Relaxed structures: CaAg4Al8Si

One point defect at a time was put into CaAg4Al8Si: Si-on-Ag antisite (site 2 of 4); Si-on-Ag antisite (site 4 of 4). The perfect cell has 28 atoms. Its lattice was held, and the atoms relaxed.

CaAg4Al8Si (P4mm), relaxed in r2SCAN (VASP):
{"group": "P4mm", "cell": {"a": 4.253, "c": 14.564}, "sites": [["Ag", "1a", 0, 0, 0.2859], ["Ag", "1a", 0, 0, 0.7026], ["Ag", "1b", 0.5, 0.5, 0.4945], ["Ag", "1b", 0.5, 0.5, 0.9138], ["Al", "2c", 0, 0.5, 0.1855], ["Al", "2c", 0, 0.5, 0.3894], ["Al", "2c", 0, 0.5, 0.6006], ["Al", "2c", 0, 0.5, 0.8079], ["Ca", "1a", 0, 0, 0.0013], ["Si", "1b", 0.5, 0.5, 0.0838]]}

CaAg4Al8Si (P4mm), relaxed in PBEsol (VASP):
{"group": "P4mm", "cell": {"a": 4.238, "c": 14.524}, "sites": [["Ag", "1a", 0, 0, 0.2856], ["Ag", "1a", 0, 0, 0.7031], ["Ag", "1b", 0.5, 0.5, 0.4945], ["Ag", "1b", 0.5, 0.5, 0.9139], ["Al", "2c", 0, 0.5, 0.1845], ["Al", "2c", 0, 0.5, 0.3895], ["Al", "2c", 0, 0.5, 0.6007], ["Al", "2c", 0, 0.5, 0.8088], ["Ca", "1a", 0, 0, 0.0021], ["Si", "1b", 0.5, 0.5, 0.0823]]}

CaAg4Al8Si (P4mm), relaxed in SG4 (VASP):
{"group": "P4mm", "cell": {"a": 4.234, "c": 14.524}, "sites": [["Ag", "1a", 0, 0, 0.2856], ["Ag", "1a", 0, 0, 0.703], ["Ag", "1b", 0.5, 0.5, 0.4945], ["Ag", "1b", 0.5, 0.5, 0.9142], ["Al", "2c", 0, 0.5, 0.1846], ["Al", "2c", 0, 0.5, 0.3895], ["Al", "2c", 0, 0.5, 0.6006], ["Al", "2c", 0, 0.5, 0.8086], ["Ca", "1a", 0, 0, 0.0025], ["Si", "1b", 0.5, 0.5, 0.0825]]}

A neutral Si-on-Ag antisite (site 2 of 4) in CaAg4Al8Si (P4mm), 28-atom cell, relaxed in r2SCAN (VASP):
{"group": "I4mm", "cell": {"a": 6.015, "c": 29.128}, "sites": [["Ag", "2a", 0, 0, 0.1434], ["Ag", "2a", 0, 0, 0.6431], ["Ag", "2a", 0, 0, 0.8515], ["Ag", "4b", 0, 0.5, 0.2483], ["Ag", "4b", 0, 0.5, 0.4555], ["Al", "8c", 0.2473, 0.2473, 0.4039], ["Al", "8c", 0.2487, 0.2487, 0.2994], ["Al", "8c", 0.2493, 0.2493, 0.5927], ["Al", "8c", 0.2499, 0.2499, 0.1953], ["Ca", "2a", 0, 0, 0.0031], ["Ca", "2a", 0, 0, 0.5015], ["Si", "2a", 0, 0, 0.3508], ["Si", "4b", 0, 0.5, 0.0412]]}

A neutral Si-on-Ag antisite (site 2 of 4) in CaAg4Al8Si (P4mm), 28-atom cell, relaxed in PBEsol (VASP):
{"group": "I4mm", "cell": {"a": 5.994, "c": 29.049}, "sites": [["Ag", "2a", 0, 0, 0.1432], ["Ag", "2a", 0, 0, 0.6428], ["Ag", "2a", 0, 0, 0.8517], ["Ag", "4b", 0, 0.5, 0.2482], ["Ag", "4b", 0, 0.5, 0.4558], ["Al", "8c", 0.2478, 0.2478, 0.4043], ["Al", "8c", 0.2491, 0.2491, 0.2996], ["Al", "8c", 0.2494, 0.2494, 0.5922], ["Al", "8c", 0.2499, 0.2499, 0.6952], ["Ca", "2a", 0, 0, 0.0034], ["Ca", "2a", 0, 0, 0.5018], ["Si", "2a", 0, 0, 0.3511], ["Si", "4b", 0, 0.5, 0.0404]]}

A neutral Si-on-Ag antisite (site 2 of 4) in CaAg4Al8Si (P4mm), 28-atom cell, relaxed in SG4 (VASP):
{"group": "I4mm", "cell": {"a": 5.987, "c": 29.048}, "sites": [["Ag", "2a", 0, 0, 0.1432], ["Ag", "2a", 0, 0, 0.6428], ["Ag", "2a", 0, 0, 0.8516], ["Ag", "4b", 0, 0.5, 0.2483], ["Ag", "4b", 0, 0.5, 0.4559], ["Al", "8c", 0.2475, 0.2475, 0.4041], ["Al", "8c", 0.2486, 0.2486, 0.2997], ["Al", "8c", 0.2494, 0.2494, 0.5922], ["Al", "8c", 0.2499, 0.2499, 0.6953], ["Ca", "2a", 0, 0, 0.0034], ["Ca", "2a", 0, 0, 0.5018], ["Si", "2a", 0, 0, 0.3512], ["Si", "4b", 0, 0.5, 0.0405]]}

A neutral Si-on-Ag antisite (site 4 of 4) in CaAg4Al8Si (P4mm), 28-atom cell, relaxed in r2SCAN (VASP):
{"group": "I4mm", "cell": {"a": 6.015, "c": 29.128}, "sites": [["Ag", "2a", 0, 0, 0.2486], ["Ag", "2a", 0, 0, 0.7466], ["Ag", "2a", 0, 0, 0.9572], ["Ag", "4b", 0, 0.5, 0.1421], ["Ag", "4b", 0, 0.5, 0.3533], ["Al", "8c", 0.2481, 0.2481, 0.0916], ["Al", "8c", 0.2486, 0.2486, 0.1951], ["Al", "8c", 0.2488, 0.2488, 0.8002], ["Al", "8c", 0.2493, 0.2493, 0.9056], ["Ca", "4b", 0, 0.5, 0.4996], ["Si", "2a", 0, 0, 0.0412], ["Si", "2a", 0, 0, 0.456], ["Si", "2a", 0, 0, 0.5394]]}

A neutral Si-on-Ag antisite (site 4 of 4) in CaAg4Al8Si (P4mm), 28-atom cell, relaxed in PBEsol (VASP):
{"group": "I4mm", "cell": {"a": 5.994, "c": 29.049}, "sites": [["Ag", "2a", 0, 0, 0.2487], ["Ag", "2a", 0, 0, 0.7465], ["Ag", "2a", 0, 0, 0.9573], ["Ag", "4b", 0, 0.5, 0.1421], ["Ag", "4b", 0, 0.5, 0.3534], ["Al", "8c", 0.2483, 0.2483, 0.0914], ["Al", "8c", 0.2485, 0.2485, 0.1951], ["Al", "8c", 0.2486, 0.2486, 0.8002], ["Al", "8c", 0.2491, 0.2491, 0.9058], ["Ca", "4b", 0, 0.5, 0.4997], ["Si", "2a", 0, 0, 0.0407], ["Si", "2a", 0, 0, 0.4563], ["Si", "2a", 0, 0, 0.5391]]}

A neutral Si-on-Ag antisite (site 4 of 4) in CaAg4Al8Si (P4mm), 28-atom cell, relaxed in SG4 (VASP):
{"group": "I4mm", "cell": {"a": 5.987, "c": 29.048}, "sites": [["Ag", "2a", 0, 0, 0.2487], ["Ag", "2a", 0, 0, 0.7464], ["Ag", "2a", 0, 0, 0.9573], ["Ag", "4b", 0, 0.5, 0.142], ["Ag", "4b", 0, 0.5, 0.3534], ["Al", "8c", 0.2484, 0.2484, 0.1951], ["Al", "8c", 0.2484, 0.2484, 0.0913], ["Al", "8c", 0.2485, 0.2485, 0.8002], ["Al", "8c", 0.2496, 0.2496, 0.9058], ["Ca", "4b", 0, 0.5, 0.4998], ["Si", "2a", 0, 0, 0.0407], ["Si", "2a", 0, 0, 0.4565], ["Si", "2a", 0, 0, 0.5391]]}
